Relaxed structures from a DFT study of P on Al's site in ScAl7N8 (Cm)

They can include metastable forms and reference structures, such as a clean host or a free molecule. Learned potentials proposed many of the starting structures, and made any amorphous part.

A periodic cell (Al27N32PSc4, charge +2), relaxed in r2SCAN:
64
Lattice="-5.0116 6.3218 5.4805 5.0116 6.3218 -5.4805 -5.0257 6.3218 -5.484" pbc="T T T"
Al 0.005 11.01 -8.241
N -0.642 9.48 -7.418
Al -2.506 9.466 -7.29
P -2.43 12.645 -7.304
N -0.724 12.645 -7.328
N -2.892 12.645 -5.687
Al 0.014 6.323 -5.461
N 1.969 6.323 -5.479
Al -5.004 9.481 -5.462
N -3.047 9.474 -5.465
Sc 0.003 9.472 -5.481
N 2.072 9.459 -5.468
Al -5.004 15.808 -5.462
N -3.046 15.815 -5.466
Al 2.567 7.882 -4.57
Al -2.456 11.036 -4.557
Al -2.455 14.253 -4.557
N -0.57 7.809 -4.47
Al -2.467 7.879 -4.526
N -5.61 7.986 -4.504
N -5.604 10.979 -4.507
N -0.598 11.153 -4.51
N -5.605 14.31 -4.507
N -5.61 17.303 -4.504
Al -5.007 7.958 -2.76
N -3.085 11.06 -2.762
N -3.085 14.229 -2.762
N -3.113 4.74 -2.71
Al -0.005 4.786 -2.709
N -3.113 7.905 -2.71
Al -0.006 7.86 -2.71
Al -4.998 11.054 -2.741
Al 0.023 11.08 -2.741
Al -4.998 14.235 -2.742
N 2 4.931 -2.621
N 2 7.715 -2.622
N -0.654 6.323 -1.907
N -5.654 9.487 -1.937
Al -2.51 12.645 -1.862
N -0.626 12.645 -1.948
Al -2.444 3.156 -1.832
N -0.511 3.176 -1.835
Al -2.526 6.323 -1.831
Al -7.518 9.501 -1.81
Al -2.445 9.49 -1.832
N -0.512 9.47 -1.835
Al -7.458 12.645 -1.839
N -5.545 12.645 -1.829
N -3.065 6.323 0.008
Sc -0.008 6.323 0.001
Sc -5.009 9.496 -0.001
N -2.939 9.509 0.013
Sc -10.013 12.644 -0.024
N -7.944 12.645 -0.006
Al -4.993 6.323 0.059
Al -2.466 4.721 0.939
Al -2.465 7.924 0.939
Al -2.445 11.086 0.911
N -5.609 7.814 0.97
Al -7.478 11.089 0.954
N -5.581 11.158 1.011
N -3.08 4.73 2.747
Al -4.988 7.888 2.739
N -3.079 7.915 2.748

A periodic cell (Al27N32PSc4), relaxed in r2SCAN:
64
Lattice="-5.0116 6.3218 5.4805 5.0116 6.3218 -5.4805 -5.0257 6.3218 -5.484" pbc="T T T"
Al 0.13 11.056 -8.202
N -0.646 9.518 -7.429
P -2.539 12.645 -7.378
Al -2.53 9.521 -7.313
Al -2.53 15.768 -7.313
N -3.057 12.645 -5.669
Sc -5.021 6.323 -5.464
N -2.948 6.323 -5.485
Al 0.033 6.323 -5.48
N 1.985 6.323 -5.476
N -3.037 9.499 -5.488
Sc -0.002 9.516 -5.494
N 2.073 9.46 -5.464
N -3.037 15.791 -5.488
Al -4.985 9.458 -5.446
Al -4.985 15.832 -5.446
Al -2.443 7.912 -4.571
Al -2.485 11.092 -4.586
Al -2.485 14.198 -4.586
N -0.567 7.823 -4.541
Al 2.54 7.885 -4.524
N -5.617 7.977 -4.453
N -5.57 10.934 -4.487
N -0.599 11.189 -4.501
N -5.57 14.355 -4.487
N -5.617 17.313 -4.453
N -2.976 4.605 -2.792
N -2.976 8.041 -2.792
N -3.076 11.087 -2.756
N -3.076 14.202 -2.756
Al -0.132 4.771 -2.732
N 1.802 4.863 -2.673
N 1.802 7.782 -2.673
Al -4.882 7.912 -2.722
Al -0.132 7.874 -2.732
Al -4.983 11.035 -2.735
Al 0.03 11.085 -2.736
Al -4.983 14.255 -2.735
N -0.78 6.323 -1.961
N -5.658 9.45 -1.949
Al -2.494 12.645 -1.854
N -0.609 12.644 -1.926
Al -2.42 3.111 -1.833
N -0.518 3.133 -1.808
N -4.715 6.323 -1.768
Al -2.745 6.323 -1.839
Al -2.42 9.535 -1.833
N -0.518 9.513 -1.808
Al -7.461 12.645 -1.833
N -5.547 12.645 -1.844
Sc -0.182 6.323 -0.035
Sc -5.013 9.451 -0.014
N -2.938 9.507 0.016
Al -4.823 6.323 0.069
N -2.862 6.323 0.164
Al -7.454 11.056 0.909
N -5.579 11.145 0.94
Al -2.417 4.69 0.985
N -5.61 7.778 0.98
Al -2.417 7.955 0.985
Al -2.472 11.083 0.956
Al -4.982 7.882 2.745
N -3.072 4.719 2.773
N -3.072 7.927 2.773

A periodic cell (Al27N32PSc4, charge -2), relaxed in r2SCAN:
64
Lattice="-5.0116 6.3218 5.4805 5.0116 6.3218 -5.4805 -5.0257 6.3218 -5.484" pbc="T T T"
Sc -0.038 12.644 -10.937
Al 0.114 11.051 -8.219
P -2.396 12.651 -7.947
N -0.664 9.53 -7.42
Al -2.552 9.541 -7.304
Al -2.552 15.749 -7.305
N -2.981 6.322 -5.476
Al 0.014 6.323 -5.483
N -3.04 9.516 -5.466
Sc -0.008 9.506 -5.482
N 2.064 9.473 -5.451
N -3.04 15.774 -5.468
Al -4.978 9.504 -5.448
Al -4.979 15.786 -5.447
N -3.175 12.645 -5.102
Al -2.477 7.916 -4.565
N -0.614 7.813 -4.546
Al 2.567 7.838 -4.519
N -5.571 8.022 -4.496
N -5.616 10.933 -4.459
Al -2.507 11.106 -4.489
N -0.596 11.164 -4.469
Al -2.507 14.183 -4.489
N -5.616 14.356 -4.458
N -5.573 17.268 -4.494
N -2.993 4.622 -2.777
N 1.759 4.72 -2.792
N 1.756 7.931 -2.795
N -2.994 8.023 -2.776
Al -0.127 4.781 -2.737
Al -4.9 7.913 -2.738
Al -0.129 7.865 -2.737
Al -4.99 11.028 -2.727
N -3.091 11.025 -2.653
Al 0.019 11.075 -2.713
Al -4.989 14.261 -2.726
N -3.091 14.264 -2.654
N -0.776 6.323 -1.948
N -5.676 9.436 -1.94
Al -2.531 12.645 -1.862
N -0.634 12.645 -1.923
Al -2.429 3.144 -1.786
N -0.531 3.15 -1.8
N -4.763 6.32 -1.77
Al -2.75 6.323 -1.81
Al -2.429 9.502 -1.786
N -0.532 9.496 -1.799
Al -7.477 12.645 -1.818
N -5.569 12.644 -1.841
N -3.072 12.645 -0.051
Sc -0.074 6.323 0.013
Sc -5.02 9.46 -0.002
N -2.947 9.494 0.031
Al -4.899 6.322 0.075
N -2.936 6.323 0.184
Al -7.488 11.05 0.915
N -5.624 11.154 0.935
Al -2.444 4.698 1.001
N -5.607 7.802 1.011
Al -2.444 7.947 1.001
Al -2.446 11.13 0.963
N -3.089 4.731 2.804
Al -4.993 7.892 2.768
N -3.088 7.916 2.804

A periodic cell (Al27N32PSc4, charge -1, atomic moments summing to 0.6 μB), relaxed in r2SCAN:
64
Lattice="-5.0116 6.3218 5.4805 5.0116 6.3218 -5.4805 -5.0257 6.3218 -5.484" pbc="T T T"
Al 0.125 11.057 -8.215
P -2.458 12.647 -7.83
N -0.655 9.531 -7.431
Al -2.538 9.53 -7.308
Al -2.538 15.761 -7.308
Sc -5.026 6.324 -5.465
N -2.959 6.324 -5.483
Al 0.029 6.323 -5.481
N -3.034 9.51 -5.476
Sc -0.007 9.516 -5.492
N 2.07 9.484 -5.467
N -3.033 15.781 -5.476
Al -4.974 9.489 -5.446
Al -4.974 15.802 -5.445
N -3.08 12.645 -5.316
Al -2.458 7.915 -4.572
Al 2.559 7.89 -4.559
N -0.589 7.818 -4.546
N -5.592 8.003 -4.481
N -5.588 10.942 -4.473
Al -2.487 11.109 -4.523
N -0.585 11.168 -4.472
Al -2.488 14.182 -4.524
N -5.588 14.349 -4.473
N -5.593 17.289 -4.481
N -2.983 4.623 -2.784
N 1.779 4.78 -2.777
N 1.779 7.868 -2.777
N -2.983 8.024 -2.784
Al -0.136 4.78 -2.738
Al -4.887 7.911 -2.734
Al -0.136 7.867 -2.738
Al -4.983 11.03 -2.73
N -3.08 11.051 -2.688
Al 0.035 11.077 -2.72
N -3.08 14.239 -2.689
Al -4.983 14.261 -2.73
N -5.667 9.438 -1.951
N -0.772 6.324 -1.946
Al -2.505 12.645 -1.855
N -0.614 12.645 -1.925
Al -2.418 3.134 -1.812
N -0.516 3.148 -1.804
N -4.769 6.323 -1.761
Al -2.747 6.324 -1.814
Al -2.418 9.513 -1.812
N -0.516 9.499 -1.803
Al -7.46 12.645 -1.825
N -5.55 12.645 -1.84
Sc -0.061 6.324 -0.012
Sc -5.019 9.453 -0.011
N -2.942 9.484 0.014
N -3.038 12.646 -0.019
Al -4.874 6.324 0.084
N -2.918 6.324 0.17
Al -7.47 11.055 0.909
Al -2.454 11.079 0.922
N -5.601 11.151 0.934
Al -2.424 4.71 0.988
N -5.597 7.801 1.008
Al -2.424 7.938 0.988
N -3.07 4.726 2.789
Al -4.977 7.891 2.761
N -3.07 7.921 2.789

A periodic cell (Al27N32PSc4, charge +1, atomic moments summing to 0.5 μB), relaxed in r2SCAN:
64
Lattice="-5.0116 6.3218 5.4805 5.0116 6.3218 -5.4805 -5.0257 6.3218 -5.484" pbc="T T T"
Al 0.019 10.997 -8.258
N -0.634 9.469 -7.433
P -2.403 12.645 -7.373
N -0.693 12.645 -7.386
Al -2.498 9.469 -7.292
N -2.839 12.645 -5.789
N -2.93 6.323 -5.477
Al 0.015 6.323 -5.454
N 1.97 6.323 -5.477
Al -4.999 9.49 -5.465
N -3.044 9.492 -5.461
Sc -0.027 9.479 -5.482
N 2.044 9.47 -5.458
Al -4.999 15.799 -5.464
N -3.044 15.797 -5.461
Sc -4.984 12.645 -5.376
Al -0.017 12.645 -5.432
Al 2.566 7.89 -4.589
N -0.571 7.81 -4.464
Al -2.464 7.889 -4.522
N -5.607 7.987 -4.521
N -5.651 10.939 -4.5
Al -2.516 11.103 -4.539
N -0.632 11.162 -4.505
Al -2.516 14.186 -4.539
N -5.65 14.35 -4.5
N -5.607 17.302 -4.521
Al -4.993 7.97 -2.778
Al -4.961 11.086 -2.77
Al -4.961 14.203 -2.77
N -3.102 4.747 -2.708
Al 0.007 4.803 -2.701
N 2.02 4.924 -2.668
N 2.02 7.722 -2.668
Al 0.006 7.842 -2.701
N -3.102 7.899 -2.707
N -3.049 11.016 -2.696
Al 0.006 11.075 -2.743
N -3.049 14.273 -2.696
N -5.645 9.499 -1.953
N -0.63 6.323 -1.892
Al -2.515 12.645 -1.86
N -0.629 12.645 -1.948
Al -2.432 3.182 -1.805
N -0.5 3.188 -1.832
Al -2.499 6.323 -1.816
Al -7.509 9.499 -1.811
Al -2.432 9.464 -1.805
N -0.5 9.457 -1.832
Al -7.457 12.644 -1.831
N -5.55 12.645 -1.814
N -3.095 6.323 0.012
Sc -5.039 9.488 -0.002
N -2.967 9.497 0.023
Sc -10.008 12.645 -0.031
Al -2.487 4.723 0.946
Al -2.487 7.922 0.946
Al -2.446 11.077 0.891
N -5.644 7.805 0.975
Al -7.476 11.078 0.958
N -5.583 11.157 1.017
Al -5.006 7.892 2.737
N -3.094 4.732 2.76
N -3.094 7.913 2.76

A periodic cell (Al27N32PSc4, charge +2), relaxed in r2SCAN:
64
Lattice="-5.0116 6.3218 5.4805 5.0116 6.3218 -5.4805 -5.0257 6.3218 -5.484" pbc="T T T"
Al 0.021 11.055 -8.233
N -0.63 9.504 -7.408
Al -2.52 9.484 -7.323
Al -2.435 12.642 -7.307
N -0.52 12.642 -7.313
Al -2.52 15.8 -7.323
Sc -5.01 6.32 -5.482
N -2.96 6.32 -5.479
N 1.759 6.32 -5.459
Al -4.995 9.492 -5.459
N -3.02 9.473 -5.46
Sc -0.014 9.497 -5.488
N 2.05 9.497 -5.491
N -2.962 12.642 -5.488
Al -4.995 15.792 -5.459
N -3.019 15.811 -5.46
P 0.039 6.32 -5.441
N -0.52 7.654 -4.605
Al -2.495 7.872 -4.556
N -5.639 7.986 -4.52
Al 2.528 7.959 -4.524
N -5.603 10.982 -4.462
Al -2.471 11.083 -4.537
N -0.585 11.151 -4.484
Al -2.471 14.2 -4.537
N -5.603 14.302 -4.463
N -5.639 17.298 -4.52
N -3.068 4.728 -2.755
Al -4.991 7.907 -2.753
N -3.068 7.913 -2.755
Al 0.047 4.783 -2.726
N 1.934 4.754 -2.731
Al 0.047 7.856 -2.727
N 1.935 7.886 -2.731
Al -4.97 10.999 -2.715
N -3.086 11.047 -2.718
Al 0.028 11.085 -2.723
N -3.086 14.238 -2.718
Al -4.97 14.286 -2.715
N -0.638 6.32 -1.961
N -0.518 3.184 -1.853
N -5.642 9.459 -1.928
N -0.518 9.456 -1.854
Al -2.535 12.642 -1.875
N -0.663 12.642 -1.908
Al -2.438 3.171 -1.836
Al -2.523 6.32 -1.849
Al -2.439 9.47 -1.836
Al -7.487 12.642 -1.802
N -5.492 12.643 -1.608
Al -4.981 6.32 0.025
N -3.026 6.321 0.009
Sc -0.01 6.32 -0.005
Sc -5.026 9.464 -0.008
N -2.962 9.465 -0.01
Al -2.467 4.739 0.95
Al -7.507 11.09 0.924
N -5.532 11.307 0.875
N -5.596 7.81 0.997
Al -2.467 7.902 0.95
Al -2.483 11.003 0.956
N -3.06 4.765 2.772
Al -4.984 7.876 2.757
N -3.06 7.875 2.772

A periodic cell (Al27N32PSc4), relaxed in r2SCAN:
64
Lattice="-5.0116 6.3218 5.4805 5.0116 6.3218 -5.4805 -5.0257 6.3218 -5.484" pbc="T T T"
Al 0.046 11.024 -8.179
N -0.633 9.473 -7.374
Al -2.523 9.494 -7.327
Al -2.452 12.64 -7.338
N -0.539 12.639 -7.318
Al -2.524 15.789 -7.334
Sc -0.007 9.403 -5.458
Al -4.986 9.531 -5.463
N -3.059 9.518 -5.484
N 2.076 9.456 -5.476
Sc -5.014 12.638 -5.487
N -2.941 12.644 -5.499
Al -4.968 15.753 -5.455
N -3.035 15.774 -5.48
P -0.138 6.383 -5.397
Al 2.659 7.893 -4.555
N -0.799 7.712 -4.518
Al -2.685 7.88 -4.548
N -5.494 8.082 -4.455
N -5.613 11.007 -4.464
Al -2.47 11.079 -4.544
N -0.582 11.114 -4.534
Al -2.465 14.202 -4.54
N -5.609 14.273 -4.467
N -5.489 17.186 -4.444
Al 0.018 4.791 -2.761
N 1.93 4.755 -2.766
Al 0.003 7.861 -2.753
N 1.921 7.882 -2.772
Al 0.052 11.06 -2.772
N -3.07 4.72 -2.698
Al -4.978 7.933 -2.7
N -3.09 7.923 -2.685
Al -5.004 11.051 -2.696
N -3.09 11.068 -2.716
Al -5 14.234 -2.697
N -3.086 14.211 -2.714
N -0.527 12.644 -2.063
N -0.525 3.183 -1.862
N -0.632 6.322 -1.941
N -5.649 9.488 -1.901
Al -2.442 3.147 -1.824
Al -2.517 6.322 -1.832
Al -2.445 9.493 -1.817
N -0.524 9.464 -1.847
Al -7.602 12.64 -1.801
Al -2.402 12.636 -1.843
N -5.672 12.646 -1.688
Al -4.996 6.318 0.016
N -3.042 6.316 0.019
N -2.946 9.492 0.008
Sc -5.026 9.553 0.016
N -8.111 12.643 -0.008
N -2.332 12.615 0
Sc -0.195 12.63 -0.011
Al -2.468 4.721 0.94
N -5.591 7.844 0.948
Al -2.467 7.91 0.941
Al -2.339 11.034 0.938
Al -7.647 11.099 0.924
N -5.731 11.299 0.928
N -3.069 4.728 2.742
Al -4.956 7.903 2.707
N -3.064 7.91 2.745

A periodic cell (Al27N32PSc4, charge -2), relaxed in r2SCAN:
64
Lattice="-5.0116 6.3218 5.4805 5.0116 6.3218 -5.4805 -5.0257 6.3218 -5.484" pbc="T T T"
Al 0.052 11.02 -8.155
N -0.635 9.448 -7.4
Al -2.517 9.467 -7.328
Al -2.439 12.636 -7.287
N -0.539 12.619 -7.285
Sc -0.045 9.265 -5.47
N 2.053 9.403 -5.478
N -3.087 9.498 -5.499
N -2.944 12.638 -5.461
Al -4.935 15.815 -5.453
N -2.993 15.824 -5.452
Sc -5.037 12.62 -5.345
P 0.074 6.61 -4.738
N -5.643 10.872 -4.551
Al -2.449 11.044 -4.561
N -0.563 11.071 -4.568
Al 2.582 7.824 -4.532
Al -2.725 7.895 -4.504
N -5.525 8.006 -4.46
Al -2.445 14.219 -4.547
N -5.612 14.377 -4.541
N -5.476 17.236 -4.424
N -0.927 7.928 -4.178
Al -5.005 11.028 -2.794
N -3.07 11.018 -2.758
Al 0.039 11.045 -2.787
Al -5.006 14.209 -2.766
N -3.06 4.736 -2.686
N 1.974 4.749 -2.722
Al 0.064 4.859 -2.717
Al -5.024 7.915 -2.68
N 2.001 7.912 -2.664
N -3.074 14.228 -2.746
Al 0.067 7.841 -2.627
N -3.155 7.905 -2.626
N -5.668 12.61 -2.246
N -0.573 12.644 -2.11
N -0.526 3.168 -1.879
N -5.631 9.5 -1.908
Al -7.458 12.641 -1.878
Al -2.459 12.618 -1.883
Al -2.439 3.139 -1.826
Al -2.509 6.326 -1.785
N -0.629 6.318 -1.782
Al -7.501 9.51 -1.828
Al -2.436 9.478 -1.805
N -0.509 9.506 -1.778
Sc -0.187 12.613 -0.065
N -8.057 12.671 -0.055
Al 0.015 3.134 -0.026
Al -4.984 6.301 0.031
N -2.962 9.506 0.019
Sc -5.039 9.63 0.018
N -2.388 12.555 -0.043
N -3.042 6.301 0.057
Al -2.482 4.669 0.943
N -5.578 7.859 0.913
Al -2.46 7.926 0.943
Al -7.573 11.157 0.93
Al -2.332 11.02 0.961
N -5.682 11.333 1.019
N -3.096 4.71 2.738
Al -4.964 7.903 2.682
N -3.088 7.922 2.728

A periodic cell (Al27N32PSc4, charge -4), relaxed in r2SCAN:
64
Lattice="-5.0116 6.3218 5.4805 5.0116 6.3218 -5.4805 -5.0257 6.3218 -5.484" pbc="T T T"
Al 0.004 11.022 -8.116
N -0.691 9.441 -7.416
Al -2.549 9.442 -7.317
Al -2.473 12.634 -7.287
N -0.58 12.633 -7.28
Al -2.548 15.824 -7.315
Sc 0.003 9.169 -5.473
N -3.076 9.465 -5.499
N -2.936 12.634 -5.465
N -3.075 15.802 -5.497
Al -4.974 9.447 -5.431
N 2.101 9.418 -5.449
Sc -5.016 12.632 -5.351
Al -4.973 15.819 -5.431
N 2.622 6.312 -5.349
Al -2.394 11.009 -4.598
N -0.525 11.084 -4.607
Al -2.393 14.258 -4.597
Al -2.585 7.868 -4.475
Al 2.658 7.91 -4.473
N -5.623 10.9 -4.525
N -5.623 14.366 -4.526
N -5.489 8.021 -4.398
N -5.488 17.246 -4.398
N -0.858 8.097 -4.14
Al -4.962 11.025 -2.753
N -3.019 10.958 -2.834
Al -0.032 11.043 -2.803
Al -4.963 14.243 -2.753
N -3.019 14.307 -2.833
N 1.928 4.741 -2.693
N 1.927 7.882 -2.692
N -3.145 4.74 -2.591
Al 0.006 4.726 -2.626
Al -5.009 7.923 -2.635
N -3.146 7.882 -2.591
Al 0.005 7.897 -2.627
N -5.835 12.634 -2.363
N -0.649 12.633 -2.071
N -5.702 9.505 -1.935
Al -7.607 12.632 -1.865
Al -2.419 3.151 -1.815
Al -2.493 6.311 -1.777
N -0.597 6.311 -1.805
Al -2.42 9.472 -1.815
Al -2.602 12.632 -1.823
N -0.521 3.092 -1.734
N -0.521 9.53 -1.733
P -4.678 12.636 -0.853
Al -4.971 6.312 0.023
N -2.909 9.526 0.032
Sc -5.007 9.779 0.007
N -8.053 12.634 -0.009
Sc -0.21 12.634 -0.031
N -3.018 6.311 0.063
N -5.536 7.862 0.873
Al -2.478 4.684 0.954
Al -2.477 7.938 0.954
Al -2.352 11.036 1.005
Al -7.596 11.078 1.005
N -5.87 10.846 1.343
N -3.158 4.707 2.73
Al -5.042 7.901 2.677
N -3.157 7.914 2.73

A periodic cell (Al27N32PSc4, charge -3, atomic moments summing to 0.6 μB), relaxed in r2SCAN:
64
Lattice="-5.0116 6.3218 5.4805 5.0116 6.3218 -5.4805 -5.0257 6.3218 -5.484" pbc="T T T"
Al 0.009 11.025 -8.125
N -0.689 9.451 -7.41
Al -2.549 9.457 -7.311
Al -2.467 12.633 -7.29
N -0.57 12.634 -7.281
Al -2.548 15.81 -7.311
Sc 0 9.215 -5.468
N -3.075 9.475 -5.481
N -2.934 12.633 -5.464
N -3.075 15.792 -5.481
N 2.603 6.312 -5.39
N 2.097 9.424 -5.448
Al -4.982 9.456 -5.436
Sc -5.01 12.633 -5.386
Al -4.981 15.811 -5.436
Al -2.414 11.026 -4.575
N -0.543 11.089 -4.581
Al -2.414 14.241 -4.575
Al -2.574 7.865 -4.486
Al 2.65 7.909 -4.483
N -5.627 10.92 -4.523
N -5.626 14.347 -4.523
N -5.5 8.025 -4.405
N -5.499 17.242 -4.405
N -0.817 8.011 -4.208
Al -4.991 11 -2.763
N -3.05 11.004 -2.784
Al -0.008 11.04 -2.795
Al -4.992 14.267 -2.762
N -3.05 14.263 -2.784
Al 0.004 4.739 -2.65
N 1.927 4.746 -2.7
Al 0.003 7.884 -2.651
N 1.927 7.877 -2.699
N -3.132 4.728 -2.611
Al -5.003 7.92 -2.645
N -3.133 7.895 -2.612
N -5.793 12.633 -2.27
N -0.605 12.633 -2.058
N -5.7 9.494 -1.93
Al -7.614 12.633 -1.861
Al -2.428 3.146 -1.803
N -0.526 3.105 -1.755
Al -2.501 6.312 -1.786
N -0.609 6.311 -1.821
Al -2.428 9.477 -1.803
N -0.526 9.517 -1.755
Al -2.512 12.634 -1.827
P -4.748 12.634 -0.782
Al -4.982 6.311 0.03
N -2.913 9.521 0.033
Sc -5.01 9.73 0.013
N -8.053 12.633 -0.014
Sc -0.189 12.633 -0.016
N -3.03 6.312 0.056
Al -2.482 4.69 0.947
N -5.554 7.856 0.899
Al -2.482 7.933 0.947
Al -2.36 11.037 0.997
Al -7.585 11.08 0.995
N -5.829 10.933 1.273
N -3.136 4.709 2.734
Al -5.02 7.904 2.686
N -3.136 7.914 2.734

A periodic cell (Al27N32PSc4, charge -1, atomic moments summing to 0.6 μB), relaxed in r2SCAN:
64
Lattice="-5.0116 6.3218 5.4805 5.0116 6.3218 -5.4805 -5.0257 6.3218 -5.484" pbc="T T T"
Al -0.003 11.041 -8.172
N -0.646 9.467 -7.403
Al -2.521 9.471 -7.337
Al -2.463 12.648 -7.311
N -0.558 12.653 -7.304
Sc -0.051 9.353 -5.476
N 2.027 9.447 -5.475
Al -4.967 9.481 -5.465
N -3.027 9.478 -5.48
N -2.962 12.643 -5.483
Al -5.004 15.811 -5.493
N -3.074 15.79 -5.498
Sc -5.046 12.652 -5.401
P -0.029 6.174 -4.885
Al -2.467 11.068 -4.557
N -0.584 11.102 -4.567
Al -2.475 14.225 -4.563
Al -2.626 7.839 -4.548
Al 2.657 7.926 -4.537
N -5.635 10.929 -4.542
N -5.65 14.374 -4.547
N -5.518 17.258 -4.463
N -0.73 7.683 -4.414
N -5.498 8.054 -4.44
Al -5.022 11.071 -2.77
N -3.094 11.055 -2.754
Al 0.035 11.064 -2.799
Al -5.024 14.238 -2.782
N -3.094 14.247 -2.761
N -3.136 4.731 -2.658
N 1.937 4.751 -2.727
Al -4.982 7.937 -2.688
N -3.087 7.911 -2.688
Al 0.028 7.853 -2.679
N 1.937 7.891 -2.741
Al 0.019 4.76 -2.639
N -0.581 12.64 -2.107
N -5.665 12.658 -2.129
Al -7.538 9.492 -1.858
N -5.655 9.507 -1.918
N -0.547 9.489 -1.856
Al -7.492 12.645 -1.871
Al -2.464 12.656 -1.888
Al -2.469 3.146 -1.819
N -0.543 3.135 -1.809
Al -2.523 6.318 -1.806
N -0.632 6.32 -1.849
Al -2.466 9.506 -1.83
N -8.074 12.632 -0.053
Sc -0.197 12.661 -0.067
Al -5.001 6.325 0.014
N -3.056 6.331 0.033
N -2.984 9.547 -0.002
Sc -5.069 9.619 0.014
N -2.391 12.692 -0.045
Al -2.486 4.71 0.929
N -5.599 7.867 0.915
Al -2.494 7.953 0.93
Al -2.397 11.103 0.932
Al -7.73 11.084 0.955
N -5.883 11.14 1.186
N -3.098 4.721 2.723
Al -4.982 7.902 2.689
N -3.105 7.927 2.725

A periodic cell (Al27N32PSc4, charge +1, atomic moments summing to 0.7 μB), relaxed in r2SCAN:
64
Lattice="-5.0116 6.3218 5.4805 5.0116 6.3218 -5.4805 -5.0257 6.3218 -5.484" pbc="T T T"
Al 0.039 11.036 -8.195
N -0.63 9.483 -7.387
Al -2.52 9.492 -7.326
Al -2.443 12.642 -7.327
N -0.529 12.642 -7.319
Al -2.519 15.793 -7.326
N -3.092 6.32 -5.483
N 2.422 6.32 -5.465
Al -4.979 9.521 -5.461
N -3.036 9.499 -5.474
Sc -0.008 9.451 -5.472
N 2.065 9.48 -5.479
N -2.947 12.642 -5.496
Al -4.978 15.763 -5.46
N -3.035 15.785 -5.474
P -0.16 6.32 -5.428
N -0.676 7.673 -4.57
Al -2.623 7.873 -4.556
Al 2.626 7.941 -4.532
N -5.537 8.065 -4.469
N -5.606 11.001 -4.463
Al -2.467 11.083 -4.542
N -0.582 11.132 -4.515
Al -2.467 14.201 -4.542
N -5.606 14.282 -4.463
N -5.536 17.219 -4.469
N 1.93 4.753 -2.753
N 1.929 7.888 -2.753
Al 0.05 11.066 -2.757
N -3.07 4.721 -2.716
Al 0.029 4.784 -2.743
Al -4.972 7.926 -2.715
N -3.07 7.919 -2.715
Al 0.029 7.856 -2.743
Al -4.985 11.025 -2.708
N -3.085 11.063 -2.718
N -3.085 14.22 -2.717
Al -4.985 14.26 -2.707
N -0.631 6.32 -1.954
N -0.564 12.642 -2.013
N -0.521 3.182 -1.856
N -5.641 9.479 -1.907
N -0.52 9.458 -1.856
Al -2.439 12.642 -1.861
Al -2.44 3.155 -1.825
Al -2.515 6.32 -1.838
Al -2.439 9.486 -1.825
Al -7.591 12.642 -1.799
N -5.618 12.642 -1.643
Al -4.988 6.32 0.017
N -3.034 6.32 0.013
Sc 0.007 6.32 -0.007
Sc -5.019 9.511 0.009
N -2.947 9.482 0.001
Sc -0.182 12.642 0
Al -2.465 4.734 0.944
Al -2.465 7.906 0.944
Al -2.386 11.022 0.949
Al -7.634 11.089 0.924
N -5.687 11.289 0.91
N -5.593 7.83 0.966
Al -4.962 7.895 2.724
N -3.061 4.741 2.754
N -3.061 7.899 2.754

A periodic cell (Al27N32PSc4, charge +2), relaxed in r2SCAN:
64
Lattice="-5.0116 6.3218 5.4805 5.0116 6.3218 -5.4805 -5.0257 6.3218 -5.484" pbc="T T T"
Al 0.037 11.034 -8.259
N -0.632 9.516 -7.411
N -0.489 12.833 -7.418
Al -2.52 9.489 -7.322
Al -2.483 12.671 -7.326
Al -2.552 15.78 -7.339
N 2.008 6.334 -5.456
N -3.047 9.484 -5.459
Sc 0.009 9.479 -5.479
N 2.097 9.463 -5.467
Sc -5.02 12.65 -5.488
N -2.928 12.65 -5.504
Al -4.985 15.794 -5.472
N -3.009 15.806 -5.487
Al 0.033 6.323 -5.44
Al -4.975 9.512 -5.442
Al -2.493 7.885 -4.583
Al -2.456 11.084 -4.55
N -0.628 7.811 -4.487
Al 2.522 7.911 -4.51
N -5.607 10.971 -4.487
N -0.572 11.173 -4.529
Al -2.469 14.213 -4.531
N -5.597 14.316 -4.495
N -5.603 17.29 -4.519
N -5.547 7.985 -4.313
Al -4.968 11.054 -2.759
N -3.088 4.725 -2.723
Al 0.024 4.762 -2.718
N 1.947 4.771 -2.716
P -4.985 7.934 -2.748
N -3.278 7.918 -2.731
Al 0.006 7.883 -2.739
N 1.906 7.891 -2.729
N -3.079 11.049 -2.733
Al 0.03 11.08 -2.748
Al -4.994 14.244 -2.728
N -3.087 14.238 -2.726
N -5.579 9.316 -2.025
N -0.667 6.336 -1.938
N -0.623 12.639 -1.94
Al -2.436 3.148 -1.822
N -0.515 3.147 -1.79
Al -2.533 6.29 -1.823
Al -2.454 9.521 -1.805
N -0.553 9.473 -1.842
Al -7.461 12.636 -1.825
N -5.538 12.609 -1.809
Al -2.511 12.651 -1.848
N -3.039 6.327 0.015
Sc -5.032 9.485 0.008
N -2.97 9.482 0.002
N -7.997 12.635 -0.002
Sc -0.019 12.635 -0.009
Al -4.965 6.364 0.054
Al -2.463 4.727 0.945
Al -2.467 11.046 0.946
Al -7.48 11.08 0.942
N -5.592 7.835 1
Al -2.455 7.921 0.953
N -5.594 11.151 0.996
N -3.057 4.736 2.761
Al -4.966 7.884 2.759
N -3.059 7.887 2.763
